Relaxed structures from a DFT study of interstitial B at the Σ11 (113)[1-10] symmetric tilt grain boundary in L12 Al3Sc

They can include metastable forms and reference structures, such as a clean host or a free molecule. Learned potentials proposed many of the starting structures, and made any amorphous part.

A periodic cell (Al132BSc44), relaxed in r2SCAN with the first 24 atoms held:
177
Lattice="11.5587 0 0 -2.8897 9.5839 0 0 0 27.6791" pbc="T T T"
Al 4.335 4.705 0
Al 10.114 4.705 0
Sc 1.445 4.833 0
Sc 7.224 4.833 0
Al 0.033 9.565 0
Al 2.856 9.565 0
Al 5.812 9.565 0
Al 8.636 9.565 0
Al -0.01 2.573 1.354
Al 2.9 2.573 1.354
Al 5.769 2.573 1.354
Al 8.679 2.573 1.354
Al 1.445 7.404 1.386
Al 7.224 7.404 1.386
Sc -1.445 7.397 1.471
Sc 4.335 7.397 1.471
Sc -1.445 7.397 26.208
Sc 4.335 7.397 26.208
Al -0.01 2.573 26.325
Al 2.9 2.573 26.325
Al 5.769 2.573 26.325
Al 8.679 2.573 26.325
Al 1.445 7.404 26.293
Al 7.224 7.404 26.293
Al 0.008 5.192 2.546
Al 2.883 5.192 2.546
Al 5.787 5.191 2.546
Al 8.663 5.191 2.545
Sc 4.335 0.415 2.611
Sc 10.113 0.415 2.609
Al 1.446 0.469 2.553
Al 7.224 0.469 2.553
Sc 1.446 3.053 3.825
Al 4.337 3.053 3.801
Sc 7.225 3.054 3.826
Al 10.113 3.054 3.799
Al 0.005 7.851 3.847
Al 2.887 7.853 3.848
Al 5.781 7.854 3.845
Al 8.667 7.853 3.844
Sc -1.449 5.666 5.021
Al 1.446 5.674 5.031
Sc 4.342 5.667 5.021
Al 7.225 5.676 5.037
Al 0.002 0.884 5.055
Al 2.888 0.882 5.059
Al 5.783 0.885 5.063
Al 8.665 0.886 5.06
Al -0.005 3.499 6.285
Al 2.897 3.499 6.286
Al 5.781 3.504 6.293
Al 8.669 3.503 6.292
Al -1.449 8.284 6.295
Sc 1.446 8.286 6.309
Al 4.341 8.29 6.3
Sc 7.224 8.295 6.289
Sc 1.44 1.32 7.518
Al 4.333 1.334 7.517
Sc 7.231 1.334 7.531
Al 10.116 1.329 7.518
Al -0.023 6.102 7.484
Al 2.915 6.105 7.484
Al 5.785 6.11 7.515
Al 8.664 6.109 7.515
Al 1.445 3.925 8.732
Al -0.016 8.757 8.741
Al 2.908 8.762 8.744
Al 7.227 3.941 8.785
Sc 10.119 3.947 8.783
Sc 4.332 3.951 8.781
Al 5.792 8.736 8.757
Al 8.658 8.73 8.754
Sc 1.446 6.602 9.886
Al 0.02 1.764 9.988
Al 2.867 1.775 9.989
Al 5.776 1.781 9.986
Al 8.681 1.771 9.989
Al -1.474 6.562 9.976
Al 4.366 6.572 9.974
Sc 7.226 6.552 9.994
Sc -1.446 9.172 11.206
Al 1.443 9.188 11.235
Sc 4.336 9.196 11.21
Al -0.007 4.384 11.277
Al 2.903 4.392 11.273
Al 5.778 4.43 11.29
Al 8.675 4.42 11.293
Al 7.226 9.124 11.281
B 1.447 5.723 11.949
Sc 4.339 2.216 12.381
Sc 10.12 2.187 12.381
Al 1.449 2.14 12.489
Al 7.23 2.195 12.455
Al -0.061 7.046 12.528
Al 5.765 6.999 12.477
Al 8.681 6.991 12.48
Al 2.95 7.055 12.528
Al 5.803 0.013 13.848
Al 8.623 0.009 13.841
Al -2.85 9.579 13.845
Al -0.022 9.58 13.849
Sc 7.223 4.754 13.851
Al 4.358 4.875 13.893
Al 10.088 4.868 13.895
Sc 1.446 4.703 13.966
Al 7.217 2.174 15.232
Al -0.024 6.994 15.244
Al 2.909 6.999 15.242
Al 5.771 7.009 15.2
Al 8.673 7.003 15.202
Al 1.437 2.137 15.279
Sc 4.321 2.171 15.322
Sc 10.113 2.174 15.321
Al 5.788 4.385 16.409
Al 8.652 4.384 16.411
Al 1.442 9.107 16.423
Al 7.221 9.111 16.413
Al -0.004 4.365 16.455
Al 2.891 4.37 16.456
Sc -1.449 9.153 16.483
Sc 4.334 9.17 16.471
Al -0.003 1.728 17.715
Al 2.887 1.727 17.718
Al 5.777 1.734 17.705
Al 8.663 1.734 17.704
Al -1.452 6.523 17.675
Sc 1.442 6.524 17.698
Al 4.336 6.528 17.671
Sc 7.222 6.532 17.691
Al 1.443 3.906 18.916
Sc 4.339 3.916 18.91
Al 7.221 3.914 18.907
Sc 10.104 3.913 18.909
Al 0.001 8.701 18.931
Al 2.884 8.705 18.926
Al 5.779 8.704 18.922
Al 8.662 8.701 18.927
Sc 1.443 1.298 20.163
Al 4.333 1.304 20.17
Sc 7.222 1.301 20.158
Al 10.111 1.305 20.169
Al -0.004 6.085 20.161
Al 2.89 6.087 20.161
Al 5.777 6.089 20.159
Al 8.666 6.087 20.16
Al -0.004 3.484 21.391
Al 2.89 3.484 21.391
Al 5.777 3.486 21.389
Al 8.667 3.485 21.39
Al -1.447 8.264 21.38
Sc 1.443 8.272 21.389
Al 4.333 8.267 21.377
Sc 7.222 8.273 21.386
Al 0.001 0.868 22.623
Al 2.886 0.869 22.623
Al 5.782 0.87 22.622
Al 8.665 0.869 22.621
Al 1.444 5.659 22.641
Sc 4.333 5.655 22.649
Al 7.223 5.661 22.639
Sc -1.447 5.654 22.65
Al 0.001 7.841 23.833
Al 2.887 7.84 23.833
Al 5.781 7.841 23.832
Al 8.665 7.84 23.834
Sc 1.444 3.044 23.853
Al 4.334 3.044 23.877
Sc 7.223 3.045 23.851
Al 10.112 3.045 23.878
Sc 4.334 0.409 25.069
Sc 10.113 0.409 25.069
Al 1.444 0.465 25.129
Al 7.224 0.465 25.128
Al 0.007 5.186 25.132
Al 2.88 5.188 25.131
Al 5.787 5.187 25.13
Al 8.659 5.188 25.132

A slab (Al132BSc44), relaxed in r2SCAN with the first 24 atoms held:
177
Lattice="11.5587 0 0 -2.8897 9.5839 0 0 0 39.16" pbc="T T F"
Sc -1.445 7.403 18.724
Sc 4.334 7.403 18.724
Al -0.007 2.579 18.839
Al 2.896 2.579 18.839
Al 5.773 2.579 18.839
Al 8.675 2.579 18.839
Al 1.444 7.412 18.81
Al 7.224 7.412 18.81
Al 4.334 4.71 20.189
Al 10.114 4.71 20.189
Sc 1.444 4.84 20.193
Sc 7.224 4.84 20.193
Al 0.034 9.574 20.193
Al 2.855 9.574 20.193
Al 5.814 9.574 20.193
Al 8.635 9.574 20.193
Al -0.008 2.581 21.546
Al 2.897 2.581 21.546
Al 5.772 2.581 21.546
Al 8.677 2.581 21.546
Al 1.444 7.412 21.581
Al 7.224 7.412 21.581
Sc -1.445 7.401 21.663
Sc 4.334 7.401 21.663
Al 5.746 0.061 6.479
Al 8.703 0.066 6.478
Sc 1.437 4.704 6.477
Sc 7.233 4.712 6.479
Al -1.445 4.961 6.537
Al 4.335 4.965 6.502
Al 0.081 9.537 6.592
Al 8.586 9.545 6.594
B 4.337 8.202 6.679
Al 1.446 2.086 7.546
Al 0.015 6.996 7.585
Al 2.839 6.981 7.607
Al 5.833 6.982 7.608
Al 8.651 6.999 7.584
Al 7.219 2.119 7.66
Sc 4.338 2.203 7.656
Sc 10.106 2.226 7.652
Al 0.006 4.37 8.916
Al 2.911 4.359 8.912
Al 5.758 4.361 8.91
Al 8.659 4.371 8.919
Sc -1.446 9.123 8.997
Sc 4.335 9.105 9.046
Al 1.433 9.158 8.999
Al 7.235 9.168 8.999
Al -1.445 6.52 10.118
Al 0.015 1.762 10.151
Al 2.876 1.756 10.156
Al 5.783 1.752 10.166
Al 8.661 1.758 10.162
Sc 1.466 6.53 10.183
Al 4.333 6.495 10.156
Sc 7.202 6.533 10.184
Al 1.446 3.927 11.421
Sc 4.331 3.919 11.417
Al 7.221 3.925 11.418
Sc 10.115 3.932 11.404
Al -0.003 8.703 11.426
Al 8.671 8.703 11.427
Al 2.887 8.705 11.452
Al 5.783 8.707 11.453
Sc 1.443 1.317 12.645
Al 4.331 1.31 12.65
Sc 7.225 1.317 12.647
Al 10.115 1.313 12.648
Al -0.006 6.099 12.657
Al 2.888 6.095 12.663
Al 5.779 6.095 12.661
Al 8.674 6.1 12.656
Al -0.004 3.495 13.889
Al 2.89 3.492 13.893
Al 5.776 3.492 13.891
Al 8.673 3.494 13.888
Al -1.446 8.279 13.889
Sc 1.441 8.283 13.891
Al 4.334 8.284 13.898
Sc 7.227 8.284 13.891
Al 0 0.883 15.118
Al 2.887 0.883 15.119
Al 5.781 0.883 15.123
Al 8.666 0.882 15.122
Al 1.444 5.668 15.139
Al 7.225 5.669 15.139
Sc -1.446 5.662 15.162
Sc 4.334 5.663 15.16
Al 0.002 7.849 16.342
Al 2.887 7.849 16.343
Al 8.665 7.85 16.342
Al 5.782 7.85 16.343
Sc 1.444 3.053 16.357
Al 4.334 3.053 16.386
Sc 7.224 3.055 16.356
Al 10.114 3.052 16.385
Sc 4.334 0.418 17.577
Sc 10.113 0.419 17.578
Al 1.444 0.471 17.634
Al 7.224 0.472 17.634
Al 0.009 5.195 17.64
Al 2.88 5.195 17.641
Al 5.788 5.195 17.641
Al 8.659 5.196 17.642
Al 0.009 5.196 22.746
Al 2.879 5.197 22.745
Al 5.789 5.197 22.746
Al 8.659 5.197 22.745
Sc 4.334 0.419 22.807
Sc 10.114 0.419 22.807
Al 1.444 0.47 22.753
Al 7.224 0.47 22.754
Sc 1.445 3.051 24.021
Al 4.335 3.053 24.006
Sc 7.224 3.051 24.02
Al 10.114 3.052 24.007
Al 8.667 7.853 24.05
Al 0.001 7.854 24.05
Al 2.888 7.853 24.05
Al 5.78 7.854 24.05
Sc -1.445 5.667 25.232
Al 1.444 5.673 25.229
Sc 4.334 5.667 25.231
Al 7.224 5.673 25.228
Al 0.003 0.879 25.263
Al 2.886 0.879 25.263
Al 5.783 0.879 25.263
Al 8.665 0.879 25.263
Al 0.004 3.492 26.49
Al 2.885 3.492 26.49
Al 5.784 3.492 26.49
Al 8.664 3.492 26.49
Al -1.445 8.277 26.522
Sc 1.444 8.29 26.511
Al 4.334 8.277 26.522
Sc 7.224 8.29 26.511
Sc 1.444 1.317 27.739
Al 4.334 1.318 27.719
Sc 7.224 1.317 27.739
Al 10.113 1.318 27.719
Al 0.007 6.088 27.718
Al 2.883 6.088 27.717
Al 5.786 6.088 27.718
Al 8.662 6.088 27.717
Sc 4.333 3.907 28.937
Sc 10.113 3.907 28.937
Al 1.444 3.901 29.03
Al 7.223 3.901 29.03
Al 0.012 8.729 29.002
Al 2.876 8.729 29.003
Al 5.791 8.729 29.002
Al 8.656 8.729 29.004
Al -0.001 1.752 30.218
Al 2.888 1.751 30.219
Al 5.778 1.752 30.218
Al 8.668 1.751 30.219
Al -1.445 6.54 30.157
Sc 1.444 6.508 30.168
Al 4.334 6.539 30.157
Sc 7.223 6.508 30.168
Al -0.025 4.378 31.532
Al 2.913 4.379 31.531
Al 5.754 4.378 31.531
Al 8.693 4.379 31.531
Sc -1.446 9.214 31.492
Sc 4.334 9.214 31.492
Al 1.444 9.073 31.6
Al 7.223 9.073 31.6
Al 1.444 2.369 32.603
Al 7.224 2.368 32.603
Al -0.084 6.942 32.563
Al 2.972 6.941 32.561
Al 5.695 6.942 32.562
Al 8.751 6.941 32.561
Sc 4.333 2.115 32.659
Sc 10.113 2.115 32.659

A slab (Al132BSc44), relaxed in r2SCAN with the first 24 atoms held:
177
Lattice="11.5587 0 0 -2.8897 9.5839 0 0 0 39.16" pbc="T T F"
Sc -1.445 7.403 18.724
Sc 4.334 7.403 18.724
Al -0.007 2.579 18.839
Al 2.896 2.579 18.839
Al 5.773 2.579 18.839
Al 8.675 2.579 18.839
Al 1.444 7.412 18.81
Al 7.224 7.412 18.81
Al 4.334 4.71 20.189
Al 10.114 4.71 20.189
Sc 1.444 4.84 20.193
Sc 7.224 4.84 20.193
Al 0.034 9.574 20.193
Al 2.855 9.574 20.193
Al 5.814 9.574 20.193
Al 8.635 9.574 20.193
Al -0.008 2.581 21.546
Al 2.897 2.581 21.546
Al 5.772 2.581 21.546
Al 8.677 2.581 21.546
Al 1.444 7.412 21.581
Al 7.224 7.412 21.581
Sc -1.445 7.401 21.663
Sc 4.334 7.401 21.663
Sc 1.446 4.728 6.497
Sc 7.225 4.728 6.497
Al 4.336 4.983 6.55
Al -1.443 4.983 6.55
Al 0.082 9.555 6.59
Al 2.809 9.556 6.59
Al 5.861 9.555 6.59
Al 8.589 9.556 6.589
Al 1.446 2.104 7.559
Al 7.225 2.104 7.559
Al 0.027 6.991 7.623
Al 2.865 6.991 7.622
Al 5.806 6.991 7.623
Al 8.645 6.991 7.622
Sc 4.335 2.244 7.659
Sc 10.115 2.244 7.659
Al 0 4.364 8.936
Al 2.891 4.364 8.938
Al 5.779 4.364 8.936
Al 8.671 4.364 8.938
Sc -1.444 9.121 8.988
Sc 4.335 9.121 8.988
Al 1.446 9.154 8.992
Al 7.225 9.154 8.992
Al 2.878 1.758 10.15
Al 8.658 1.758 10.15
Al -1.444 6.512 10.123
Al 4.335 6.513 10.123
Al 0.013 1.758 10.151
Al 5.792 1.758 10.151
Sc 1.446 6.519 10.216
Sc 7.225 6.519 10.216
Al 1.446 3.927 11.433
Sc 4.335 3.928 11.42
Al 7.225 3.927 11.433
Sc 10.115 3.928 11.42
Al -0.005 8.705 11.429
Al 2.897 8.705 11.429
Al 5.775 8.705 11.429
Al 8.676 8.705 11.429
Sc 1.446 1.318 12.645
Al 4.335 1.312 12.64
Sc 7.225 1.318 12.645
Al 10.114 1.312 12.64
Al -0.005 6.098 12.666
Al 2.896 6.099 12.666
Al 5.774 6.098 12.666
Al 8.676 6.099 12.666
Al -0.003 3.491 13.894
Al 2.894 3.491 13.894
Al 5.776 3.491 13.894
Al 8.673 3.491 13.894
Al -1.444 8.283 13.896
Sc 1.445 8.287 13.885
Al 4.335 8.283 13.896
Sc 7.224 8.287 13.885
Al 0.002 0.883 15.119
Al 2.887 0.882 15.12
Al 5.781 0.883 15.119
Al 8.667 0.882 15.119
Al 1.445 5.669 15.141
Al 7.224 5.669 15.141
Sc -1.444 5.663 15.162
Sc 4.335 5.663 15.163
Al 0.002 7.85 16.343
Al 2.887 7.85 16.343
Al 8.666 7.85 16.343
Al 5.782 7.85 16.343
Sc 1.445 3.052 16.358
Al 4.335 3.052 16.385
Sc 7.225 3.052 16.358
Al 10.114 3.052 16.385
Sc 4.334 0.419 17.575
Sc 10.113 0.418 17.575
Al 1.445 0.47 17.633
Al 7.224 0.47 17.634
Al 0.01 5.196 17.64
Al 2.88 5.197 17.641
Al 5.79 5.196 17.64
Al 8.66 5.196 17.641
Al 0.01 5.197 22.747
Al 2.88 5.197 22.745
Al 5.788 5.197 22.746
Al 8.659 5.197 22.744
Sc 4.335 0.421 22.807
Sc 10.115 0.419 22.807
Al 1.445 0.47 22.756
Al 7.224 0.471 22.753
Al 10.114 3.05 24.005
Sc 1.443 3.051 24.025
Al 4.333 3.056 24.008
Sc 7.223 3.055 24.021
Al 0.001 7.854 24.048
Al 2.891 7.854 24.046
Al 8.669 7.856 24.05
Al 5.781 7.856 24.05
Sc -1.444 5.664 25.229
Al 1.446 5.671 25.226
Sc 4.334 5.67 25.235
Al 7.223 5.678 25.23
Al 0.006 0.879 25.266
Al 2.886 0.881 25.266
Al 5.785 0.884 25.259
Al 8.665 0.882 25.261
Al 0.004 3.485 26.498
Al 2.883 3.493 26.493
Al 5.779 3.501 26.487
Al 8.661 3.497 26.486
Al -1.439 8.281 26.514
Sc 1.457 8.289 26.498
Al 4.339 8.284 26.521
Sc 7.224 8.298 26.512
Al 4.337 1.327 27.711
Sc 7.226 1.328 27.732
Al 10.107 1.317 27.735
Al 0.016 6.085 27.704
Al 2.887 6.096 27.716
Al 5.788 6.106 27.723
Al 8.662 6.096 27.71
Sc 1.442 1.316 27.764
Sc 4.322 3.926 28.945
Sc 10.105 3.904 28.92
Al 0.041 8.717 28.948
Al 7.208 3.929 29.006
Al 2.891 8.743 28.997
Al 8.667 8.73 28.982
Al 5.797 8.758 29.009
Al 1.438 3.889 29.072
Al -1.421 6.513 30.116
Al 2.928 1.738 30.195
Al 5.778 1.767 30.204
Al 8.645 1.782 30.232
Sc 1.46 6.523 30.153
Al 4.343 6.574 30.164
Sc 7.235 6.564 30.184
Al -0.045 1.73 30.296
Al 8.6 4.398 31.42
Sc -1.34 9.107 31.409
Al -0.045 4.421 31.489
Al 2.89 4.4 31.531
Al 5.717 4.432 31.53
Sc 4.339 9.233 31.5
Al 1.498 9.082 31.6
Al 7.223 9.107 31.714
B -0.012 0.88 32.375
Sc 4.329 2.135 32.64
Al 1.424 2.343 32.596
Al 7.124 2.4 32.574
Al 8.857 6.821 32.556
Al 0.021 6.896 32.606
Al 2.966 6.947 32.598
Al 5.696 6.969 32.591
Sc 9.932 2.342 32.783

A slab (Al132BSc44), relaxed in r2SCAN with the first 24 atoms held:
177
Lattice="11.5587 0 0 -2.8897 9.5839 0 0 0 39.16" pbc="T T F"
Sc -1.445 7.403 18.724
Sc 4.334 7.403 18.724
Al -0.007 2.579 18.839
Al 2.896 2.579 18.839
Al 5.773 2.579 18.839
Al 8.675 2.579 18.839
Al 1.444 7.412 18.81
Al 7.224 7.412 18.81
Al 4.334 4.71 20.189
Al 10.114 4.71 20.189
Sc 1.444 4.84 20.193
Sc 7.224 4.84 20.193
Al 0.034 9.574 20.193
Al 2.855 9.574 20.193
Al 5.814 9.574 20.193
Al 8.635 9.574 20.193
Al -0.008 2.581 21.546
Al 2.897 2.581 21.546
Al 5.772 2.581 21.546
Al 8.677 2.581 21.546
Al 1.444 7.412 21.581
Al 7.224 7.412 21.581
Sc -1.445 7.401 21.663
Sc 4.334 7.401 21.663
Sc 1.446 4.729 6.496
Sc 7.225 4.729 6.496
Al -1.443 4.984 6.55
Al 4.336 4.984 6.55
Al 0.082 9.556 6.59
Al 2.81 9.557 6.589
Al 5.861 9.556 6.59
Al 8.588 9.557 6.589
Al 1.446 2.104 7.559
Al 7.225 2.105 7.559
Al 0.026 6.992 7.623
Al 2.865 6.992 7.622
Al 5.806 6.992 7.623
Al 8.645 6.992 7.622
Sc 4.336 2.245 7.659
Sc 10.115 2.245 7.659
Al 0 4.364 8.936
Al 2.891 4.365 8.937
Al 5.779 4.364 8.935
Al 8.67 4.365 8.937
Sc -1.444 9.122 8.988
Sc 4.335 9.122 8.988
Al 1.446 9.154 8.992
Al 7.225 9.155 8.992
Al 2.878 1.759 10.149
Al 8.658 1.759 10.149
Al -1.444 6.513 10.123
Al 4.335 6.513 10.123
Al 0.013 1.759 10.15
Al 5.792 1.759 10.151
Sc 1.446 6.52 10.216
Sc 7.225 6.52 10.216
Al 1.446 3.928 11.433
Sc 4.335 3.929 11.42
Al 7.225 3.928 11.433
Sc 10.115 3.929 11.42
Al -0.005 8.706 11.429
Al 2.897 8.706 11.428
Al 5.775 8.706 11.429
Al 8.676 8.706 11.428
Sc 1.445 1.319 12.645
Al 4.335 1.313 12.64
Sc 7.225 1.319 12.645
Al 10.114 1.313 12.64
Al -0.005 6.099 12.666
Al 2.897 6.099 12.666
Al 5.774 6.099 12.666
Al 8.676 6.099 12.666
Al -0.003 3.492 13.894
Al 2.894 3.492 13.894
Al 5.776 3.492 13.894
Al 8.673 3.491 13.894
Al -1.445 8.284 13.896
Sc 1.445 8.288 13.885
Al 4.335 8.283 13.896
Sc 7.224 8.288 13.885
Al 0.002 0.883 15.119
Al 2.887 0.883 15.119
Al 5.781 0.883 15.119
Al 8.667 0.883 15.119
Al 1.445 5.67 15.141
Al 7.224 5.67 15.141
Sc -1.444 5.663 15.162
Sc 4.335 5.663 15.162
Al 5.782 7.85 16.343
Al 0.002 7.85 16.343
Al 2.887 7.85 16.342
Al 8.666 7.85 16.343
Sc 1.445 3.052 16.358
Al 4.335 3.053 16.386
Sc 7.224 3.052 16.358
Al 10.114 3.052 16.385
Sc 4.334 0.419 17.575
Sc 10.113 0.419 17.575
Al 1.445 0.47 17.634
Al 7.224 0.47 17.634
Al 0.01 5.197 17.639
Al 2.88 5.197 17.64
Al 5.789 5.196 17.64
Al 8.659 5.197 17.641
Al 0.01 5.199 22.747
Al 2.878 5.199 22.749
Al 5.788 5.197 22.747
Al 8.659 5.197 22.745
Sc 4.337 0.42 22.808
Sc 10.114 0.42 22.806
Al 1.447 0.469 22.751
Al 7.224 0.472 22.757
Sc 1.444 3.049 24.017
Al 4.335 3.057 24.009
Sc 7.223 3.058 24.028
Al 10.113 3.057 24.006
Al 0.006 7.849 24.045
Al 2.887 7.851 24.048
Al 5.779 7.854 24.046
Al 8.668 7.85 24.043
Sc -1.451 5.67 25.237
Al 1.444 5.67 25.229
Sc 4.341 5.673 25.239
Al 7.224 5.676 25.24
Al 0.004 0.883 25.257
Al 2.892 0.88 25.257
Al 5.782 0.882 25.266
Al 8.665 0.888 25.263
Al 0.001 3.494 26.484
Al 2.895 3.491 26.486
Al 5.78 3.505 26.504
Al 8.656 3.509 26.504
Al -1.436 8.275 26.511
Sc 1.449 8.288 26.515
Al 4.333 8.281 26.518
Sc 7.228 8.289 26.481
Sc 1.461 1.315 27.717
Al 4.337 1.312 27.728
Sc 7.21 1.343 27.733
Al 10.115 1.313 27.737
Al -0.008 6.096 27.717
Al 2.884 6.078 27.708
Al 5.802 6.098 27.757
Al 8.642 6.104 27.76
Sc 10.11 3.925 28.929
Al 5.773 8.731 28.931
Al 8.714 8.7 28.938
Al 1.447 3.892 28.993
Sc 4.331 3.891 28.967
Al 0.028 8.715 29.008
Al 2.899 8.723 29.036
Al 7.205 3.948 29.094
Sc 1.439 6.465 30.138
Al 4.325 6.546 30.114
Al 2.885 1.714 30.22
Al 0.041 1.794 30.204
Al 8.635 1.795 30.198
Al -1.446 6.524 30.2
Al 5.79 1.711 30.251
Sc 7.18 6.585 30.345
Al 7.295 9.319 31.117
Al -0.054 4.346 31.54
Al 2.836 4.291 31.486
Al 8.679 4.35 31.534
Sc -1.43 9.156 31.523
Al 1.528 9.018 31.622
Sc 4.502 9.117 31.578
Al 5.599 4.585 31.799
B 5.296 6.818 32.112
Al 3.117 6.79 32.491
Al 1.398 2.321 32.634
Al 7.148 2.415 32.619
Al 0.051 6.901 32.563
Sc 10.044 2.002 32.683
Sc 4.296 2.095 32.66
Al 8.988 6.722 32.79
Al 6.764 7.969 33.234

A slab (Al132BSc44), relaxed in r2SCAN with the first 24 atoms held:
177
Lattice="11.5587 0 0 -2.8897 9.5839 0 0 0 39.16" pbc="T T F"
Sc -1.445 7.403 18.724
Sc 4.334 7.403 18.724
Al -0.007 2.579 18.839
Al 2.896 2.579 18.839
Al 5.773 2.579 18.839
Al 8.675 2.579 18.839
Al 1.444 7.412 18.81
Al 7.224 7.412 18.81
Al 4.334 4.71 20.189
Al 10.114 4.71 20.189
Sc 1.444 4.84 20.193
Sc 7.224 4.84 20.193
Al 0.034 9.574 20.193
Al 2.855 9.574 20.193
Al 5.814 9.574 20.193
Al 8.635 9.574 20.193
Al -0.008 2.581 21.546
Al 2.897 2.581 21.546
Al 5.772 2.581 21.546
Al 8.677 2.581 21.546
Al 1.444 7.412 21.581
Al 7.224 7.412 21.581
Sc -1.445 7.401 21.663
Sc 4.334 7.401 21.663
Al 7.227 1.564 6.31
Al 2.526 9.24 6.404
Al 6.151 9.237 6.411
Sc 1.431 4.678 6.497
Al -2.808 9.545 6.539
Al -0.082 9.547 6.534
Sc 7.233 4.435 6.595
Al -1.469 4.931 6.569
Al 4.358 4.854 6.553
Sc 4.566 2.151 7.595
Sc 9.884 2.168 7.582
Al 2.915 6.899 7.603
Al 5.802 6.877 7.617
Al 8.613 6.932 7.643
Al 0.016 6.956 7.619
Al 1.443 2.104 7.654
B 7.228 2.442 8.32
Sc 4.337 9.264 8.767
Al -0.038 4.295 8.924
Al 2.928 4.295 8.915
Al 7.236 9.133 8.948
Al 5.818 4.308 9.017
Al 8.626 4.31 9.031
Sc -1.445 9.066 9.037
Al 1.435 9.14 8.955
Al -0.012 1.734 10.13
Al 2.908 1.733 10.13
Al -1.446 6.479 10.145
Al 4.337 6.557 10.094
Al 5.834 1.788 10.169
Al 8.613 1.79 10.165
Sc 1.447 6.489 10.181
Sc 7.222 6.525 10.234
Al 1.448 3.907 11.411
Sc 4.325 3.934 11.436
Al 0.008 8.696 11.425
Al 2.916 8.719 11.366
Al 5.751 8.73 11.372
Al 8.667 8.709 11.432
Al 7.221 3.936 11.478
Sc 10.124 3.916 11.452
Sc 1.446 1.313 12.643
Al 4.337 1.31 12.638
Al 10.113 1.31 12.646
Al 2.892 6.108 12.647
Sc 7.223 1.316 12.672
Al 0.008 6.093 12.665
Al 5.763 6.115 12.66
Al 8.677 6.101 12.678
Al 0.003 3.488 13.901
Al 2.89 3.49 13.893
Al 5.771 3.493 13.903
Al 8.675 3.491 13.91
Al -1.442 8.283 13.898
Sc 1.452 8.292 13.871
Al 4.332 8.283 13.874
Sc 7.217 8.294 13.873
Al 0.003 0.879 15.124
Al 2.888 0.879 15.121
Al 5.778 0.879 15.124
Al 8.668 0.877 15.127
Al 1.446 5.671 15.134
Al 7.223 5.673 15.143
Sc -1.443 5.66 15.167
Sc 4.332 5.668 15.153
Al 2.885 7.85 16.338
Al 0.002 7.852 16.338
Al 5.782 7.85 16.34
Al 8.667 7.853 16.34
Al 10.115 3.05 16.391
Sc 1.446 3.053 16.36
Al 4.333 3.052 16.384
Sc 7.224 3.051 16.36
Sc 4.334 0.417 17.578
Sc 10.113 0.417 17.581
Al 1.445 0.469 17.63
Al 7.224 0.469 17.635
Al 0.01 5.196 17.641
Al 2.88 5.198 17.639
Al 5.789 5.199 17.639
Al 8.658 5.197 17.642
Al 0.009 5.196 22.746
Al 2.88 5.197 22.745
Al 5.789 5.197 22.746
Al 8.659 5.197 22.745
Sc 4.334 0.42 22.807
Sc 10.114 0.419 22.807
Al 1.445 0.469 22.754
Al 7.224 0.47 22.754
Sc 1.445 3.051 24.021
Al 4.335 3.053 24.007
Sc 7.224 3.051 24.021
Al 10.114 3.053 24.007
Al 0.001 7.854 24.051
Al 2.888 7.854 24.05
Al 5.78 7.854 24.051
Al 8.668 7.854 24.05
Sc -1.445 5.668 25.232
Al 1.445 5.674 25.229
Sc 4.335 5.668 25.232
Al 7.224 5.673 25.229
Al 0.004 0.879 25.263
Al 2.886 0.88 25.264
Al 5.783 0.879 25.263
Al 8.665 0.88 25.264
Al 0.005 3.493 26.49
Al 2.885 3.493 26.49
Al 5.784 3.493 26.49
Al 8.664 3.493 26.49
Al -1.444 8.279 26.523
Sc 1.445 8.291 26.512
Al 4.335 8.278 26.523
Sc 7.224 8.291 26.512
Sc 1.445 1.318 27.74
Al 4.334 1.319 27.719
Sc 7.224 1.318 27.74
Al 10.114 1.319 27.719
Al 0.008 6.089 27.719
Al 2.883 6.089 27.718
Al 5.787 6.089 27.719
Al 8.663 6.089 27.718
Sc 4.334 3.908 28.937
Sc 10.114 3.908 28.937
Al 1.445 3.902 29.031
Al 7.224 3.902 29.031
Al 0.012 8.73 29.003
Al 2.877 8.73 29.004
Al 5.792 8.73 29.003
Al 8.656 8.73 29.004
Al 0 1.754 30.219
Al 2.889 1.753 30.22
Al 5.779 1.754 30.218
Al 8.669 1.753 30.22
Al -1.445 6.541 30.158
Sc 1.445 6.51 30.168
Al 4.335 6.541 30.158
Sc 7.224 6.51 30.169
Al -0.025 4.38 31.532
Al 2.914 4.38 31.532
Al 5.754 4.38 31.532
Al 8.694 4.38 31.532
Sc -1.445 9.216 31.493
Sc 4.334 9.216 31.493
Al 1.445 9.075 31.601
Al 7.224 9.074 31.602
Al 1.445 2.37 32.604
Al 7.224 2.37 32.604
Al -0.083 6.944 32.563
Al 2.972 6.943 32.561
Al 5.696 6.944 32.564
Al 8.752 6.943 32.562
Sc 4.334 2.117 32.661
Sc 10.114 2.117 32.661
